Relaxed structures: NbGe2 on GaSb(110)

The contact is strained to fit the semiconductor's face, in one or more orientations, and the learned potential PET-MAD chose the terminations. DFT then relaxed each cell, with the semiconductor's middle held.

A periodic cell with two interfaces (Ga52Ge58Nb33Sb53), relaxed in r2SCAN:
196
Lattice="8.6722 0 0 0 12.2643 0 -0.0458 -0.0102 43.1234" pbc="T T T"
Ga 0 0 1.084
Ga 4.336 0 1.084
Sb 2.168 1.533 1.084
Sb 6.504 1.533 1.084
Ga 0 6.132 1.084
Ga 4.336 6.132 1.084
Sb 2.168 7.665 1.084
Sb 6.504 7.665 1.084
Ga 2.168 3.066 3.252
Ga 6.504 3.066 3.252
Sb 0 4.599 3.252
Sb 4.336 4.599 3.252
Ga 2.168 9.198 3.252
Ga 6.504 9.198 3.252
Sb 0 10.731 3.252
Sb 4.336 10.731 3.252
Ga 0 0 5.42
Ga 4.336 0 5.42
Sb 2.168 1.533 5.42
Sb 6.504 1.533 5.42
Ga 0 6.132 5.42
Ga 4.336 6.132 5.42
Sb 2.168 7.665 5.42
Sb 6.504 7.665 5.42
Ga 2.155 9.211 7.546
Ga 6.516 9.302 7.461
Sb 0.029 10.753 7.534
Sb 8.644 4.527 7.609
Sb 4.325 10.743 7.568
Ga 6.479 2.995 7.685
Ga 2.202 3.056 7.653
Sb 4.355 4.614 7.667
Sb 6.479 7.866 9.615
Ga 0.098 0.001 9.672
Ga 8.48 6.158 9.674
Ga 4.314 6.357 9.7
Sb 2.009 7.644 9.658
Ga 4.353 12.216 9.769
Sb 2.248 1.546 9.874
Sb 6.594 1.488 9.935
Ga 1.898 9.044 11.882
Sb 4.286 10.487 11.913
Sb 8.657 10.871 11.905
Ga 6.626 9.111 11.985
Sb 8.015 5.518 12.32
Sb 4.562 5.997 12.376
Ga 2.245 1.727 12.604
Ga 7.368 2.088 12.553
Ge 4.842 1.941 13.373
Ge 1.962 5.885 13.42
Nb 0.403 0.378 14.114
Nb 6.068 4.258 14.14
Nb 6.463 7.425 14.079
Nb 3.227 8.224 14.095
Nb 0.692 3.543 14.165
Nb 3.669 11.957 14.186
Ge 3.391 3.827 14.647
Ge 0.431 8.099 14.614
Ge 6.4 12.117 14.612
Ge 5.203 9.733 15.206
Ge 1.683 10.392 15.197
Ge 7.478 2.191 15.484
Ge 7.985 5.653 15.482
Ge 4.589 6.197 15.507
Ge 2.224 1.636 15.552
Nb 4.856 1.852 16.225
Nb 1.949 5.99 16.172
Nb 7.774 10.066 16.169
Ge 6.529 7.664 16.846
Ge 3.175 8.434 16.792
Ge 3.667 11.664 16.838
Ge 0.303 0.198 16.87
Ge 0.756 3.571 16.885
Ge 6.064 4.271 16.884
Ge 0.522 8.009 17.463
Ge 6.319 12.098 17.493
Ge 3.413 3.927 17.567
Nb 2.228 1.548 18.339
Nb 7.506 2.227 18.35
Nb 7.997 5.617 18.334
Nb 4.612 6.306 18.318
Nb 5.124 9.704 18.278
Nb 1.692 10.387 18.282
Ge 4.872 1.867 19.038
Ge 1.967 5.976 19.014
Ge 7.747 10.055 19.01
Ge 0.286 0.158 19.732
Ge 6.541 7.682 19.726
Ge 3.187 8.331 19.702
Ge 3.64 11.773 19.71
Ge 0.751 3.609 19.766
Ge 6.081 4.234 19.766
Nb 0.526 8.016 20.414
Nb 6.306 12.093 20.435
Nb 3.419 3.924 20.45
Ge 2.228 1.51 21.147
Ge 7.998 5.606 21.149
Ge 4.599 6.338 21.14
Ge 5.113 9.684 21.098
Ge 1.717 10.417 21.117
Ge 7.505 2.236 21.159
Ge 4.863 1.865 21.828
Ge 1.965 5.972 21.832
Ge 7.757 10.052 21.822
Nb 3.159 8.363 22.543
Nb 3.67 11.751 22.544
Nb 0.282 0.175 22.569
Nb 0.767 3.595 22.601
Nb 6.059 4.246 22.596
Nb 6.555 7.676 22.561
Ge 3.422 3.91 23.32
Ge 0.512 8.011 23.309
Ge 6.32 12.107 23.307
Ge 2.198 1.559 24.024
Ge 7.968 5.606 24.022
Ge 4.66 6.271 24.025
Ge 5.1 9.71 23.98
Ge 1.744 10.407 24.013
Ge 7.528 2.241 24.056
Nb 4.884 1.905 24.687
Nb 1.973 5.924 24.676
Nb 7.743 10.049 24.72
Ge 0.249 0.188 25.401
Ge 6.541 7.647 25.418
Ge 3.125 8.382 25.381
Ge 3.72 11.728 25.357
Ge 0.804 3.552 25.545
Ge 6.006 4.302 25.625
Ge 3.395 3.886 26.072
Ge 0.534 8.106 26.096
Ge 6.337 12.053 26.067
Nb 8.071 5.734 26.712
Nb 5.076 9.668 26.707
Nb 2.273 1.38 26.776
Nb 7.518 2.221 26.812
Nb 4.486 6.397 26.758
Nb 1.797 10.484 26.804
Ge 4.904 1.638 27.445
Ge 1.855 6.252 27.425
Sb 7.749 9.901 27.804
Ga 2.948 8.466 28.342
Ga 6.409 7.43 28.397
Sb 0.167 0.321 28.497
Sb 3.862 11.493 28.567
Ga 2.237 2.94 28.998
Sb 8.497 4.287 29.059
Sb 4.226 4.783 29.163
Ga 6.16 2.974 29.254
Sb 2.159 7.658 30.956
Sb 6.507 7.591 31.103
Ga -0.034 0.272 31.22
Ga -0.023 6.046 31.214
Ga 4.114 12.251 31.2
Sb 6.294 1.489 31.385
Sb 2.149 1.725 31.377
Ga 4.302 6.175 31.39
Ga 2.079 9.105 33.219
Ga 6.493 9.212 33.238
Sb -0.019 10.746 33.216
Sb 4.246 10.632 33.281
Sb 8.631 4.584 33.426
Ga 6.434 3.086 33.483
Sb 4.303 4.634 33.505
Ga 2.152 3.136 33.565
Sb 2.094 7.683 35.495
Sb 6.467 7.721 35.486
Ga 4.293 12.198 35.486
Ga 8.631 12.206 35.484
Sb 2.128 1.471 35.585
Sb 6.463 1.478 35.565
Ga 4.296 6.205 35.597
Ga 8.603 6.153 35.556
Ga 2.122 3.056 37.703
Ga 6.458 3.056 37.703
Sb 4.29 4.589 37.703
Sb 8.626 4.589 37.703
Ga 2.122 9.188 37.703
Ga 6.458 9.188 37.703
Sb 4.29 10.721 37.703
Sb 8.626 10.721 37.703
Ga 4.29 -0.01 39.871
Ga 8.626 -0.01 39.871
Sb 2.122 1.523 39.871
Sb 6.458 1.523 39.871
Ga 4.29 6.122 39.871
Ga 8.626 6.122 39.871
Sb 2.122 7.655 39.871
Sb 6.458 7.655 39.871
Ga 2.122 3.056 42.039
Ga 6.458 3.056 42.039
Sb 4.29 4.589 42.039
Sb 8.626 4.589 42.039
Ga 2.122 9.188 42.039
Ga 6.458 9.188 42.039
Sb 4.29 10.721 42.039
Sb 8.626 10.721 42.039

A periodic cell with two interfaces (Ga53Ge60Nb31Sb52), relaxed in r2SCAN:
196
Lattice="-8.6722 0 0 -4.3361 -12.2643 0 0.1946 -3.5633 42.1936" pbc="T T T"
Ga -8.672 -12.264 1.084
Ga -4.336 -12.264 1.084
Sb -10.84 -10.731 1.084
Sb -6.504 -10.731 1.084
Ga -8.672 -6.132 1.084
Ga -4.336 -6.132 1.084
Sb -6.504 -4.599 1.084
Sb -2.168 -4.599 1.084
Ga -10.84 -9.198 3.252
Ga -6.504 -9.198 3.252
Sb -8.672 -7.665 3.252
Sb -4.336 -7.665 3.252
Ga -6.504 -3.066 3.252
Ga -2.168 -3.066 3.252
Sb -8.672 -1.533 3.252
Sb -4.336 -1.533 3.252
Ga -8.672 -12.264 5.42
Ga -4.336 -12.264 5.42
Sb -10.84 -10.731 5.42
Sb -6.504 -10.731 5.42
Ga -8.672 -6.132 5.42
Ga -4.336 -6.132 5.42
Sb -6.504 -4.599 5.42
Sb -2.168 -4.599 5.42
Ga -6.488 -9.132 7.51
Sb -8.729 -7.748 7.483
Sb -4.327 -7.641 7.616
Ga -2.203 -3.064 7.616
Ga -6.521 -3.047 7.588
Sb -8.683 -1.525 7.602
Sb -4.359 -1.523 7.623
Ga -10.888 -9.275 7.656
Ga -8.733 -6.111 9.482
Sb -6.435 -10.673 9.632
Sb -6.62 -4.591 9.74
Ga -8.582 -12.214 9.753
Ga -4.289 -12.224 9.755
Sb -2.254 -4.658 9.759
Ga -4.454 -6.171 9.86
Sb -10.788 -10.671 9.957
Sb -8.59 -7.338 11.771
Sb -0.25 -1.442 11.942
Ga -7.048 -9.509 11.98
Sb -4.68 -7.894 11.989
Ga -10.737 -8.981 12.132
Ga -2.177 -3.388 12.106
Sb -4.961 -2.524 12.099
Ga -7.966 -12.143 12.223
Ga -7.802 -4.153 12.242
Ge -10.799 -10.862 14.203
Ge -4.942 -5.989 14.171
Ge -6.435 -13.312 14.329
Ge -9.38 -13.203 14.319
Ge -4.894 -10.851 14.319
Nb -7.919 -5.972 14.344
Ge -2.091 -5.923 14.271
Ge -6.35 -3.532 14.34
Ge -9.323 -8.469 14.426
Ge -6.424 -8.38 14.41
Ge -9.342 -3.522 14.449
Nb -12.198 -13.368 14.529
Nb -7.768 -10.828 14.456
Nb -3.46 -8.435 14.53
Nb -3.506 -3.48 14.477
Ge -8.598 -7.188 16.641
Ge -2.727 -7.133 16.642
Ge -7.095 -4.763 16.632
Ge -4.262 -4.755 16.647
Nb -5.699 -2.266 16.644
Ge -11.412 -12.074 16.66
Ge -8.578 -12.073 16.679
Nb -5.666 -12.104 16.687
Nb -10.035 -9.673 16.719
Ge -4.272 -9.686 16.656
Ge -7.063 -9.616 16.686
Nb -5.644 -7.168 16.686
Nb -1.337 -4.744 16.738
Ge -8.607 -2.292 16.71
Ge -2.752 -2.273 16.688
Ge -10.719 -13.295 18.935
Ge -10.727 -8.374 18.919
Ge -4.959 -8.443 18.922
Ge -6.377 -5.933 18.935
Ge -4.971 -3.526 18.922
Nb -7.837 -13.309 18.969
Ge -4.974 -13.338 18.962
Ge -9.3 -10.9 18.959
Nb -3.503 -10.867 18.964
Ge -6.369 -10.841 18.955
Nb -7.843 -8.416 18.962
Ge -9.308 -6.003 18.952
Nb -3.506 -5.95 18.952
Nb -7.849 -3.529 18.959
Ge -2.062 -3.483 18.959
Nb -12.172 -13.334 21.212
Ge -9.302 -13.303 21.222
Ge -10.711 -10.896 21.215
Nb -7.836 -10.882 21.205
Ge -4.949 -10.836 21.229
Ge -9.313 -8.403 21.192
Ge -6.373 -8.436 21.18
Nb -3.502 -8.419 21.178
Nb -7.844 -5.961 21.178
Ge -2.058 -5.985 21.216
Ge -4.967 -5.921 21.198
Ge -6.391 -3.542 21.222
Nb -3.515 -3.498 21.211
Ge -0.64 -3.478 21.227
Ge -6.388 -13.36 21.251
Ge -7.056 -9.631 23.442
Ge -8.616 -7.188 23.411
Nb -5.682 -7.189 23.41
Ge -11.425 -12.115 23.462
Ge -8.577 -12.094 23.496
Nb -5.658 -12.076 23.483
Nb -10.031 -9.632 23.467
Ge -4.274 -9.584 23.493
Ge -2.747 -7.204 23.47
Ge -7.092 -4.76 23.492
Ge -4.288 -4.722 23.487
Nb -1.38 -4.729 23.481
Ge -8.642 -2.267 23.53
Nb -5.68 -2.305 23.486
Ge -2.783 -2.31 23.585
Nb -3.422 -10.871 25.621
Nb -7.838 -8.361 25.611
Nb -3.511 -5.958 25.635
Ge -10.619 -13.386 25.728
Ge -9.308 -6.067 25.673
Nb -7.947 -3.561 25.698
Ge -4.976 -13.319 25.81
Nb -7.773 -13.18 25.799
Ge -9.212 -10.757 25.764
Ge -6.401 -10.714 25.769
Ge -6.366 -6.066 25.791
Ge -4.911 -8.386 25.861
Ge -2.179 -8.387 25.879
Ge -5.218 -3.816 25.949
Ge -2.089 -3.455 25.905
Ga -12.015 -13.972 27.779
Ga -4.274 -2.56 27.846
Nb -9.834 -12.141 27.891
Ga -9.381 -9.212 27.851
Ga -7.306 -7.318 28.003
Sb -8.509 -4.875 28.22
Sb -6.807 -12.236 28.339
Sb -3.794 -11.196 28.304
Sb -2.771 -5.613 28.353
Ga -8.516 -10.587 29.898
Sb -2.101 -7.915 29.975
Ga -3.821 -3.678 30.139
Sb -10.256 -14.037 30.205
Ga -4.181 -9.546 30.346
Sb -6.594 -8.476 30.258
Ga -8.194 -3.307 30.326
Sb -6.157 -14.228 30.41
Ga -6.38 -6.75 32.322
Ga -1.914 -6.586 32.327
Sb -4.176 -5.176 32.325
Sb -8.414 -5.025 32.391
Ga -6.265 -12.697 32.542
Sb -8.46 -11.224 32.496
Sb -4.081 -11.176 32.461
Ga -10.595 -12.738 32.557
Ga -4.148 -3.621 34.541
Sb -10.65 -14.342 34.635
Sb -6.309 -14.328 34.622
Ga -4.095 -9.663 34.625
Ga -8.453 -9.637 34.629
Sb -6.274 -8.138 34.596
Sb -1.941 -8.103 34.552
Ga -8.478 -3.593 34.612
Ga -10.646 -12.762 36.774
Ga -6.31 -12.762 36.774
Sb -8.478 -11.229 36.774
Sb -4.142 -11.229 36.774
Ga -6.31 -6.629 36.774
Ga -1.973 -6.629 36.774
Sb -8.478 -5.096 36.774
Sb -4.142 -5.096 36.774
Sb -10.646 -14.295 38.942
Sb -6.31 -14.295 38.942
Ga -8.478 -9.695 38.942
Ga -4.142 -9.695 38.942
Sb -6.31 -8.162 38.942
Sb -1.973 -8.162 38.942
Ga -8.478 -3.563 38.942
Ga -4.142 -3.563 38.942
Ga -10.646 -12.762 41.11
Ga -6.31 -12.762 41.11
Sb -8.478 -11.229 41.11
Sb -4.142 -11.229 41.11
Ga -6.31 -6.629 41.11
Ga -1.973 -6.629 41.11
Sb -8.478 -5.096 41.11
Sb -4.142 -5.096 41.11
